Relaxed structures from a DFT study of these cases, among others:
- a bilayer of GaSe-type Ga2SSe (Se-Ga-Ga-S from the bottom) on H-MoTe2 in AbA BaaB stacking; sites lettered from the bottom, anions in capitals, strained to a common lattice
- a bilayer of GaSe-type Ga2SSe (Se-Ga-Ga-S from the bottom) on H-MoTe2 in AbA CbbC stacking; sites lettered from the bottom, anions in capitals, strained to a common lattice
- a bilayer of GaSe-type Ga2SSe (Se-Ga-Ga-S from the bottom) on H-MoTe2 midway between AbA BaaB and AbA CbbC stacking; sites lettered from the bottom, anions in capitals, strained to a common lattice
- a bilayer of GaSe-type Ga2SSe (Se-Ga-Ga-S from the bottom) on H-MoTe2 in AbA AccA stacking; sites lettered from the bottom, anions in capitals, strained to a common lattice
- a bilayer of GaSe-type Ga2SSe (Se-Ga-Ga-S from the bottom) on H-MoTe2 sliding from AbA BaaB to AbA CbbC stacking; sites lettered from the bottom, anions in capitals, strained to a common lattice
- a bilayer of GaSe-type Ga2SSe (Se-Ga-Ga-S from the bottom) on H-MoTe2 with its upper layer shifted 1/6 of the cell's long diagonal from AbA AccA stacking; sites lettered from the bottom, anions in capitals, strained to a common lattice
- a bilayer of GaSe-type Ga2SSe (Se-Ga-Ga-S from the bottom) on H-MoTe2 with its upper layer shifted 5/12 of the cell's long diagonal from AbA AccA stacking; sites lettered from the bottom, anions in capitals, strained to a common lattice
- a bilayer of GaSe-type Ga2SSe (Se-Ga-Ga-S from the bottom) on H-MoTe2 with its upper layer shifted 7/12 of the cell's long diagonal from AbA AccA stacking; sites lettered from the bottom, anions in capitals, strained to a common lattice

They can include metastable forms, forms that only their symmetry keeps from distorting, and reference structures, such as a clean host or a free molecule. Many lattices were held, and may come from another functional.

A free-standing sheet (2 Ga, 1 Mo, 1 S, 1 Se and 2 Te atoms), relaxed in r2SCAN+rVV10:
7
Lattice="3.1175 -1.7999 0 3.1175 1.7999 0 0 0 26" pbc="T T F"
Te 0 0 6.81
Mo 2.078 0 8.585
Te 0 0 10.361
Se 0 0 14.433
Ga 4.157 0 15.666
Ga 4.157 0 18.098
S 0 0 19.165

A free-standing sheet (2 Ga, 1 Mo, 1 S, 1 Se and 2 Te atoms), relaxed in r2SCAN+rVV10 with the layers' lateral shift held:
7
Lattice="3.1175 -1.7999 0 3.1175 1.7999 0 0 0 26" pbc="T T F"
Te 0.003 0 6.95
Mo 2.079 0 8.726
Te 6.231 0 10.502
Se 1.051 0 14.309
Ga 5.204 0 15.542
Ga 5.187 0 17.975
S 1.029 0 19.041

A free-standing sheet (2 Ga, 1 Mo, 1 S, 1 Se and 2 Te atoms), relaxed in r2SCAN+rVV10:
7
Lattice="3.1175 -1.7999 0 3.1175 1.7999 0 0 0 26" pbc="T T F"
Te 0 0 7.122
Mo 2.078 0 8.896
Te 0 0 10.673
Se 2.078 0 14.123
Ga 0 0 15.357
Ga 0 0 17.79
S 2.078 0 18.856

A free-standing sheet (2 Ga, 1 Mo, 1 S, 1 Se and 2 Te atoms), relaxed in r2SCAN+rVV10 with the layers' lateral shift held:
7
Lattice="3.1175 -1.7999 0 3.1175 1.7999 0 0 0 26" pbc="T T F"
Te 6.233 0 7.092
Mo 2.078 0 8.867
Te 0.002 0 10.643
Se 2.592 0 14.161
Ga 0.515 0 15.394
Ga 0.525 0 17.827
S 2.603 0 18.893

A free-standing sheet (2 Ga, 1 Mo, 1 S, 1 Se and 2 Te atoms), relaxed in r2SCAN+rVV10 with the layers' lateral shift held:
7
Lattice="3.1175 -1.7999 0 3.1175 1.7999 0 0 0 26" pbc="T T F"
Te 6.234 0 7.056
Mo 2.079 0 8.831
Te 0 0 10.607
Se 3.115 0 14.192
Ga 1.036 0 15.426
Ga 1.042 0 17.859
S 3.12 0 18.925

A free-standing sheet (2 Ga, 1 Mo, 1 S, 1 Se and 2 Te atoms), relaxed in r2SCAN+rVV10 with the layers' lateral shift held:
7
Lattice="3.1175 -1.7999 0 3.1175 1.7999 0 0 0 26" pbc="T T F"
Te 0.001 0 7.062
Mo 2.079 0 8.838
Te 6.234 0 10.613
Se 3.639 0 14.183
Ga 1.559 0 15.416
Ga 1.558 0 17.849
S 3.636 0 18.915

A free-standing sheet (2 Ga, 1 Mo, 1 S, 1 Se and 2 Te atoms), relaxed in r2SCAN+rVV10:
7
Lattice="3.1175 -1.7999 0 3.1175 1.7999 0 0 0 26" pbc="T T F"
Te 0 0 7.081
Mo 2.078 0 8.857
Te 0 0 10.632
Se 4.157 0 14.154
Ga 2.078 0 15.386
Ga 2.078 0 17.82
S 4.157 0 18.886

A free-standing sheet (2 Ga, 1 Mo, 1 S, 1 Se and 2 Te atoms), relaxed in r2SCAN+rVV10 with the layers' lateral shift held:
7
Lattice="3.1175 -1.7999 0 3.1175 1.7999 0 0 0 26" pbc="T T F"
Te 6.232 0 6.937
Mo 2.078 0 8.712
Te 0.003 0 10.489
Se 5.187 0 14.319
Ga 3.112 0 15.552
Ga 3.125 0 17.985
S 5.203 0 19.051

A free-standing sheet (2 Ga, 1 Mo, 1 S, 1 Se and 2 Te atoms), relaxed in rev-vdW-DF2:
7
Lattice="3.12 -1.8013 0 3.12 1.8013 0 0 0 26" pbc="T T F"
Te 0 0 6.818
Mo 2.08 0 8.605
Te 0 0 10.393
Se 0 0 14.362
Ga 4.16 0 15.63
Ga 4.16 0 18.078
S 0 0 19.171

A free-standing sheet (2 Ga, 1 Mo, 1 S, 1 Se and 2 Te atoms), relaxed in rev-vdW-DF2 with the layers' lateral shift held:
7
Lattice="3.12 -1.8013 0 3.12 1.8013 0 0 0 26" pbc="T T F"
Te 0.003 0 6.957
Mo 2.08 0 8.743
Te 6.237 0 10.532
Se 1.054 0 14.241
Ga 5.21 0 15.508
Ga 5.188 0 17.957
S 1.028 0 19.049

A free-standing sheet (2 Ga, 1 Mo, 1 S, 1 Se and 2 Te atoms), relaxed in rev-vdW-DF2:
7
Lattice="3.12 -1.8013 0 3.12 1.8013 0 0 0 26" pbc="T T F"
Te 0 0 7.135
Mo 2.08 0 8.922
Te 0 0 10.71
Se 2.08 0 14.048
Ga 0 0 15.316
Ga 0 0 17.766
S 2.08 0 18.858

A free-standing sheet (2 Ga, 1 Mo, 1 S, 1 Se and 2 Te atoms), relaxed in rev-vdW-DF2 with the layers' lateral shift held:
7
Lattice="3.12 -1.8013 0 3.12 1.8013 0 0 0 26" pbc="T T F"
Te 6.238 0 7.102
Mo 2.08 0 8.889
Te 0.001 0 10.677
Se 2.592 0 14.089
Ga 0.513 0 15.357
Ga 0.527 0 17.805
S 2.607 0 18.898

A free-standing sheet (2 Ga, 1 Mo, 1 S, 1 Se and 2 Te atoms), relaxed in rev-vdW-DF2 with the layers' lateral shift held:
7
Lattice="3.12 -1.8013 0 3.12 1.8013 0 0 0 26" pbc="T T F"
Te 6.239 0 7.07
Mo 2.08 0 8.857
Te 0 0 10.645
Se 3.117 0 14.118
Ga 1.035 0 15.385
Ga 1.044 0 17.834
S 3.124 0 18.927

A free-standing sheet (2 Ga, 1 Mo, 1 S, 1 Se and 2 Te atoms), relaxed in rev-vdW-DF2 with the layers' lateral shift held:
7
Lattice="3.12 -1.8013 0 3.12 1.8013 0 0 0 26" pbc="T T F"
Te 0.001 0 7.08
Mo 2.08 0 8.867
Te 6.239 0 10.655
Se 3.643 0 14.106
Ga 1.56 0 15.372
Ga 1.559 0 17.822
S 3.638 0 18.914

A free-standing sheet (2 Ga, 1 Mo, 1 S, 1 Se and 2 Te atoms), relaxed in rev-vdW-DF2:
7
Lattice="3.12 -1.8013 0 3.12 1.8013 0 0 0 26" pbc="T T F"
Te 0 0 7.097
Mo 2.08 0 8.885
Te 0 0 10.672
Se 4.16 0 14.077
Ga 2.08 0 15.344
Ga 2.08 0 17.794
S 4.16 0 18.887

A free-standing sheet (2 Ga, 1 Mo, 1 S, 1 Se and 2 Te atoms), relaxed in rev-vdW-DF2 with the layers' lateral shift held:
7
Lattice="3.12 -1.8013 0 3.12 1.8013 0 0 0 26" pbc="T T F"
Te 6.237 0 6.946
Mo 2.08 0 8.732
Te 0.003 0 10.52
Se 5.189 0 14.249
Ga 3.113 0 15.516
Ga 3.129 0 17.965
S 5.209 0 19.058

A free-standing sheet (2 Ga, 1 Mo, 1 S, 1 Se and 2 Te atoms), relaxed in optB86b-vdW:
7
Lattice="3.1146 -1.7982 0 3.1146 1.7982 0 0 0 26" pbc="T T F"
Te 0 0 6.819
Mo 2.076 0 8.606
Te 0 0 10.396
Se 0 0 14.363
Ga 4.153 0 15.632
Ga 4.153 0 18.076
S 0 0 19.171

A free-standing sheet (2 Ga, 1 Mo, 1 S, 1 Se and 2 Te atoms), relaxed in optB86b-vdW with the layers' lateral shift held:
7
Lattice="3.1146 -1.7982 0 3.1146 1.7982 0 0 0 26" pbc="T T F"
Te 0.003 0 6.956
Mo 2.077 0 8.743
Te 6.226 0 10.533
Se 1.053 0 14.243
Ga 5.202 0 15.512
Ga 5.179 0 17.956
S 1.026 0 19.051

A free-standing sheet (2 Ga, 1 Mo, 1 S, 1 Se and 2 Te atoms), relaxed in optB86b-vdW:
7
Lattice="3.1146 -1.7982 0 3.1146 1.7982 0 0 0 26" pbc="T T F"
Te 0 0 7.132
Mo 2.076 0 8.92
Te 0 0 10.71
Se 2.076 0 14.052
Ga 0 0 15.321
Ga 0 0 17.767
S 2.076 0 18.861

A free-standing sheet (2 Ga, 1 Mo, 1 S, 1 Se and 2 Te atoms), relaxed in optB86b-vdW with the layers' lateral shift held:
7
Lattice="3.1146 -1.7982 0 3.1146 1.7982 0 0 0 26" pbc="T T F"
Te 6.228 0 7.1
Mo 2.077 0 8.888
Te 0.002 0 10.678
Se 2.588 0 14.091
Ga 0.512 0 15.361
Ga 0.526 0 17.805
S 2.603 0 18.9

A free-standing sheet (2 Ga, 1 Mo, 1 S, 1 Se and 2 Te atoms), relaxed in optB86b-vdW with the layers' lateral shift held:
7
Lattice="3.1146 -1.7982 0 3.1146 1.7982 0 0 0 26" pbc="T T F"
Te 6.229 0 7.066
Mo 2.077 0 8.854
Te 0 0 10.643
Se 3.111 0 14.122
Ga 1.034 0 15.391
Ga 1.042 0 17.836
S 3.119 0 18.931

A free-standing sheet (2 Ga, 1 Mo, 1 S, 1 Se and 2 Te atoms), relaxed in optB86b-vdW with the layers' lateral shift held:
7
Lattice="3.1146 -1.7982 0 3.1146 1.7982 0 0 0 26" pbc="T T F"
Te 0.001 0 7.077
Mo 2.077 0 8.865
Te 6.228 0 10.654
Se 3.637 0 14.109
Ga 1.558 0 15.378
Ga 1.556 0 17.823
S 3.632 0 18.917

A free-standing sheet (2 Ga, 1 Mo, 1 S, 1 Se and 2 Te atoms), relaxed in optB86b-vdW:
7
Lattice="3.1146 -1.7982 0 3.1146 1.7982 0 0 0 26" pbc="T T F"
Te 0 0 7.093
Mo 2.076 0 8.882
Te 0 0 10.67
Se 4.153 0 14.082
Ga 2.076 0 15.35
Ga 2.076 0 17.796
S 4.153 0 18.891

A free-standing sheet (2 Ga, 1 Mo, 1 S, 1 Se and 2 Te atoms), relaxed in optB86b-vdW with the layers' lateral shift held:
7
Lattice="3.1146 -1.7982 0 3.1146 1.7982 0 0 0 26" pbc="T T F"
Te 6.226 0 6.944
Mo 2.076 0 8.731
Te 0.003 0 10.521
Se 5.18 0 14.252
Ga 3.108 0 15.521
Ga 3.123 0 17.965
S 5.2 0 19.059

A free-standing sheet (2 Ga, 1 Mo, 1 S, 1 Se and 2 Te atoms), relaxed in LDA:
7
Lattice="3.0649 -1.7695 0 3.0649 1.7695 0 0 0 26" pbc="T T F"
Te 0 0 6.881
Mo 2.043 0 8.653
Te 0 0 10.426
Se 0 0 14.378
Ga 4.087 0 15.628
Ga 4.087 0 18.031
S 0 0 19.111

A free-standing sheet (2 Ga, 1 Mo, 1 S, 1 Se and 2 Te atoms), relaxed in LDA with the layers' lateral shift held:
7
Lattice="3.0649 -1.7695 0 3.0649 1.7695 0 0 0 26" pbc="T T F"
Te 0.003 0 7.034
Mo 2.043 0 8.806
Te 6.127 0 10.58
Se 1.031 0 14.245
Ga 5.115 0 15.496
Ga 5.1 0 17.9
S 1.013 0 18.979

A free-standing sheet (2 Ga, 1 Mo, 1 S, 1 Se and 2 Te atoms), relaxed in LDA:
7
Lattice="3.0649 -1.7695 0 3.0649 1.7695 0 0 0 26" pbc="T T F"
Te 0 0 7.253
Mo 2.043 0 9.025
Te 0 0 10.8
Se 2.043 0 14.023
Ga 0 0 15.276
Ga 0 0 17.68
S 2.043 0 18.76

A free-standing sheet (2 Ga, 1 Mo, 1 S, 1 Se and 2 Te atoms), relaxed in LDA with the layers' lateral shift held:
7
Lattice="3.0649 -1.7695 0 3.0649 1.7695 0 0 0 26" pbc="T T F"
Te 6.128 0 7.216
Mo 2.043 0 8.987
Te 0.002 0 10.762
Se 2.546 0 14.066
Ga 0.503 0 15.318
Ga 0.519 0 17.723
S 2.562 0 18.803

A free-standing sheet (2 Ga, 1 Mo, 1 S, 1 Se and 2 Te atoms), relaxed in LDA with the layers' lateral shift held:
7
Lattice="3.0649 -1.7695 0 3.0649 1.7695 0 0 0 26" pbc="T T F"
Te 6.129 0 7.165
Mo 2.044 0 8.937
Te 0.001 0 10.711
Se 3.06 0 14.11
Ga 1.016 0 15.361
Ga 1.027 0 17.766
S 3.07 0 18.845

A free-standing sheet (2 Ga, 1 Mo, 1 S, 1 Se and 2 Te atoms), relaxed in LDA with the layers' lateral shift held:
7
Lattice="3.0649 -1.7695 0 3.0649 1.7695 0 0 0 26" pbc="T T F"
Te 0 0 7.171
Mo 2.043 0 8.944
Te -0.001 0 10.717
Se 3.577 0 14.1
Ga 1.531 0 15.351
Ga 1.532 0 17.756
S 3.576 0 18.836

A free-standing sheet (2 Ga, 1 Mo, 1 S, 1 Se and 2 Te atoms), relaxed in LDA:
7
Lattice="3.0649 -1.7695 0 3.0649 1.7695 0 0 0 26" pbc="T T F"
Te 0 0 7.201
Mo 2.043 0 8.974
Te 0 0 10.747
Se 4.087 0 14.063
Ga 2.043 0 15.314
Ga 2.043 0 17.719
S 4.087 0 18.799

A free-standing sheet (2 Ga, 1 Mo, 1 S, 1 Se and 2 Te atoms), relaxed in LDA with the layers' lateral shift held:
7
Lattice="3.0649 -1.7695 0 3.0649 1.7695 0 0 0 26" pbc="T T F"
Te 6.128 0 7.012
Mo 2.043 0 8.784
Te 0.002 0 10.558
Se 5.102 0 14.262
Ga 3.062 0 15.512
Ga 3.069 0 17.916
S 5.113 0 18.995

A free-standing sheet (2 Ga, 1 Mo, 1 S, 1 Se and 2 Te atoms), relaxed in r2SCAN+rVV10 with the layers' lateral shift held:
7
Lattice="3.1175 -1.7999 0 3.1175 1.7999 0 0 0 26" pbc="T T F"
Te 3.117 1.797 7.009
Mo 2.079 0 8.784
Te 3.118 -1.796 10.561
Se 3.116 0.436 14.244
Ga 1.037 0.44 15.477
Ga 1.041 0.462 17.91
S 3.12 0.462 18.977
